Relaxed structures from a DFT study of these cases:
- Ni in place of one Ru atom in the top plane of the Ru(10-10) surface
- Ni in place of one Ru atom 0.7 Å below the Ru(10-10) surface
- Ni in place of one Ru atom 3.0 Å below the Ru(10-10) surface
- Ni in place of one Ru atom 4.6 Å below the Ru(10-10) surface

They can include metastable forms, forms that only their symmetry keeps from distorting, and reference structures, such as a clean host or a free molecule. Many lattices were held, and may come from another functional. Learned potentials proposed many of the starting structures, and made any amorphous part.

A slab (1 Ni and 59 Ru atoms), relaxed in rev-vdW-DF2 with the first 18 atoms held:
60
Lattice="8.127 0 0 0 8.5463 0 0 0 23.7" pbc="T T F"
Ru 1.355 1.068 5.5
Ru 4.064 1.068 5.5
Ru 6.772 1.068 5.5
Ru 1.355 5.341 5.5
Ru 4.064 5.341 5.5
Ru 6.772 5.341 5.5
Ru 0 3.205 6.282
Ru 2.709 3.205 6.282
Ru 5.418 3.205 6.282
Ru 0 7.478 6.282
Ru 2.709 7.478 6.282
Ru 5.418 7.478 6.282
Ru 0 1.068 7.846
Ru 2.709 1.068 7.846
Ru 5.418 1.068 7.846
Ru 0 5.341 7.846
Ru 2.709 5.341 7.846
Ru 5.418 5.341 7.846
Ru 1.355 3.205 8.595
Ru 4.063 3.205 8.595
Ru 6.773 3.205 8.595
Ru 1.354 7.478 8.592
Ru 4.061 7.478 8.594
Ru 6.775 7.478 8.594
Ru 1.354 1.065 10.181
Ru 4.062 1.072 10.18
Ru 6.773 1.072 10.179
Ru 1.354 5.345 10.181
Ru 4.062 5.338 10.18
Ru 6.773 5.338 10.179
Ru 5.418 7.478 10.943
Ru 0.001 3.205 10.953
Ru 2.707 3.205 10.953
Ru 5.418 3.205 10.951
Ru 2.714 7.478 10.96
Ru 8.121 7.478 10.96
Ru 2.713 1.071 12.544
Ru 5.418 1.068 12.535
Ru 8.122 1.071 12.544
Ru 2.713 5.34 12.544
Ru 5.418 5.342 12.535
Ru 8.123 5.34 12.544
Ru 1.354 3.205 13.305
Ru 4.066 3.205 13.308
Ru 6.769 3.205 13.308
Ru 1.354 7.478 13.308
Ru 4.068 7.479 13.275
Ru 6.77 7.478 13.275
Ru 1.355 1.083 14.86
Ru 4.077 1.059 14.862
Ru 6.76 1.058 14.862
Ru 1.355 5.327 14.86
Ru 4.077 5.352 14.862
Ru 6.76 5.352 14.862
Ni 5.419 7.479 15.434
Ru 2.713 3.205 15.541
Ru 5.419 3.205 15.528
Ru 8.124 3.205 15.542
Ru 2.726 7.478 15.518
Ru 8.11 7.479 15.518

A slab (1 Ni and 59 Ru atoms), relaxed in rev-vdW-DF2 with the first 18 atoms held:
60
Lattice="8.127 0 0 0 8.5463 0 0 0 23.7" pbc="T T F"
Ru 1.355 1.068 5.5
Ru 4.064 1.068 5.5
Ru 6.772 1.068 5.5
Ru 1.355 5.341 5.5
Ru 4.064 5.341 5.5
Ru 6.772 5.341 5.5
Ru 0 3.205 6.282
Ru 2.709 3.205 6.282
Ru 5.418 3.205 6.282
Ru 0 7.478 6.282
Ru 2.709 7.478 6.282
Ru 5.418 7.478 6.282
Ru 0 1.068 7.846
Ru 2.709 1.068 7.846
Ru 5.418 1.068 7.846
Ru 0 5.341 7.846
Ru 2.709 5.341 7.846
Ru 5.418 5.341 7.846
Ru 1.354 3.206 8.592
Ru 4.064 3.204 8.599
Ru 6.772 3.204 8.599
Ru 1.354 7.477 8.592
Ru 4.064 7.479 8.599
Ru 6.772 7.479 8.599
Ru 1.354 1.068 10.172
Ru 4.057 1.068 10.193
Ru 6.779 1.068 10.194
Ru 1.354 5.341 10.179
Ru 4.063 5.341 10.185
Ru 6.773 5.341 10.185
Ru 0.003 3.207 10.948
Ru 2.706 3.207 10.948
Ru 0.003 7.476 10.948
Ru 2.706 7.476 10.948
Ru 5.418 3.205 10.951
Ru 5.418 7.477 10.951
Ru 0.002 1.068 12.529
Ru 2.707 1.068 12.529
Ru 5.418 1.068 12.546
Ru 0.007 5.342 12.547
Ru 2.702 5.342 12.547
Ru 5.418 5.341 12.543
Ru 1.354 3.19 13.322
Ru 4.064 3.211 13.301
Ru 6.772 3.211 13.301
Ru 1.355 7.493 13.323
Ru 4.064 7.471 13.301
Ru 6.772 7.471 13.301
Ni 1.354 1.068 14.827
Ru 4.05 1.068 14.844
Ru 6.787 1.068 14.844
Ru 1.355 5.341 14.853
Ru 4.066 5.341 14.88
Ru 6.77 5.341 14.88
Ru 2.716 3.198 15.519
Ru 5.418 3.196 15.54
Ru 8.12 3.198 15.519
Ru 2.716 7.483 15.52
Ru 5.418 7.485 15.541
Ru 8.12 7.483 15.519

A slab (1 Ni and 59 Ru atoms), relaxed in rev-vdW-DF2 with the first 18 atoms held:
60
Lattice="8.127 0 0 0 8.5463 0 0 0 23.7" pbc="T T F"
Ru 1.355 1.068 5.5
Ru 4.064 1.068 5.5
Ru 6.772 1.068 5.5
Ru 1.355 5.341 5.5
Ru 4.064 5.341 5.5
Ru 6.772 5.341 5.5
Ru 0 3.205 6.282
Ru 2.709 3.205 6.282
Ru 5.418 3.205 6.282
Ru 0 7.478 6.282
Ru 2.709 7.478 6.282
Ru 5.418 7.478 6.282
Ru 0 1.068 7.846
Ru 2.709 1.068 7.846
Ru 5.418 1.068 7.846
Ru 0 5.341 7.846
Ru 2.709 5.341 7.846
Ru 5.418 5.341 7.846
Ru 1.355 3.204 8.591
Ru 4.063 3.207 8.592
Ru 6.772 3.204 8.592
Ru 1.355 7.479 8.591
Ru 4.064 7.476 8.592
Ru 6.772 7.479 8.592
Ru 1.35 1.069 10.186
Ru 4.064 1.069 10.171
Ru 6.779 1.069 10.186
Ru 1.351 5.342 10.175
Ru 4.064 5.342 10.175
Ru 6.777 5.342 10.176
Ru 2.71 3.208 10.946
Ru 5.418 3.208 10.947
Ru 2.71 7.475 10.947
Ru 5.418 7.475 10.947
Ru 0.001 3.208 10.961
Ru 0.001 7.476 10.961
Ni 0.001 1.069 12.515
Ru 2.718 1.069 12.532
Ru 5.411 1.069 12.532
Ru 0.002 5.342 12.529
Ru 2.707 5.342 12.533
Ru 5.422 5.342 12.534
Ru 1.345 3.207 13.285
Ru 4.065 3.209 13.299
Ru 6.786 3.207 13.284
Ru 1.345 7.477 13.285
Ru 4.064 7.475 13.298
Ru 6.786 7.477 13.284
Ru 1.345 1.069 14.837
Ru 4.065 1.069 14.844
Ru 6.785 1.069 14.837
Ru 1.361 5.342 14.838
Ru 6.768 5.343 14.837
Ru 4.065 5.342 14.858
Ru 0.002 3.217 15.518
Ru 2.701 3.195 15.528
Ru 5.43 3.195 15.527
Ru 0.002 7.468 15.518
Ru 2.701 7.489 15.528
Ru 5.43 7.49 15.527

A slab (1 Ni and 59 Ru atoms), relaxed in rev-vdW-DF2 with the first 18 atoms held:
60
Lattice="8.127 0 0 0 8.5463 0 0 0 23.7" pbc="T T F"
Ru 1.355 1.068 5.5
Ru 4.064 1.068 5.5
Ru 6.772 1.068 5.5
Ru 1.355 5.341 5.5
Ru 4.064 5.341 5.5
Ru 6.772 5.341 5.5
Ru 0 3.205 6.282
Ru 2.709 3.205 6.282
Ru 5.418 3.205 6.282
Ru 0 7.478 6.282
Ru 2.709 7.478 6.282
Ru 5.418 7.478 6.282
Ru 0 1.068 7.846
Ru 2.709 1.068 7.846
Ru 5.418 1.068 7.846
Ru 0 5.341 7.846
Ru 2.709 5.341 7.846
Ru 5.418 5.341 7.846
Ru 1.354 3.205 8.597
Ru 4.063 3.205 8.59
Ru 6.773 3.205 8.597
Ru 1.349 7.478 8.596
Ru 4.064 7.478 8.589
Ru 6.777 7.478 8.596
Ru 1.345 1.071 10.182
Ru 4.064 1.072 10.17
Ru 6.783 1.071 10.182
Ru 1.344 5.339 10.182
Ru 4.064 5.339 10.171
Ru 6.783 5.339 10.182
Ru 0 3.205 10.945
Ru 2.708 3.205 10.942
Ru 5.419 3.205 10.942
Ni 0.001 7.478 10.928
Ru 2.721 7.479 10.941
Ru 5.408 7.479 10.942
Ru 0.002 1.072 12.511
Ru 2.711 1.075 12.531
Ru 5.419 1.075 12.531
Ru 0.002 5.339 12.512
Ru 2.711 5.336 12.531
Ru 5.419 5.337 12.531
Ru 1.35 3.205 13.298
Ru 4.065 3.206 13.297
Ru 6.78 3.206 13.297
Ru 1.355 7.479 13.276
Ru 4.066 7.479 13.293
Ru 6.777 7.479 13.276
Ru 1.355 1.069 14.847
Ru 4.066 1.076 14.848
Ru 6.777 1.07 14.847
Ru 1.355 5.342 14.847
Ru 4.066 5.336 14.848
Ru 6.777 5.342 14.847
Ru 0.002 3.205 15.531
Ru 2.707 3.206 15.537
Ru 5.424 3.206 15.536
Ru 0.003 7.479 15.515
Ru 2.694 7.479 15.503
Ru 5.438 7.479 15.503
